Relaxed structures from a DFT study of gaseous InCl2(OH); name: dichloro(hydroxo)indium

They can include metastable forms and fragments. An ion may have rearranged or come apart. Learned potentials proposed many of the starting structures.

The neutral form of InCl2(OH) (2 Cl, 1 H, 1 In and 1 O atoms, singlet), relaxed in ωB97X-D3(BJ):
5
pbc="F F F"
In -0.386 -0.179 0.115
Cl -1.397 -2.111 0.787
Cl -1.614 1.744 -0.155
O 1.541 -0.159 -0.234
H 1.857 0.705 -0.513

The cation of InCl2(OH) (2 Cl, 1 H, 1 In and 1 O atoms, charge +1, doublet), relaxed in ωB97X-D3(BJ):
5
pbc="F F F"
In -0.936 -0.113 0.083
Cl -0.942 -2.222 0.762
Cl -1.532 1.951 -0.457
O 1.319 0.054 -0.464
H 2.091 0.33 0.077

The anion of InCl2(OH) (2 Cl, 1 H, 1 In and 1 O atoms, charge -1, doublet), relaxed in ωB97X-D3(BJ):
5
pbc="F F F"
In -0.238 -0.045 0.838
Cl -1.484 -2.121 0.508
Cl -1.384 1.752 -0.391
O 1.543 -0.165 -0.172
H 1.563 0.578 -0.783
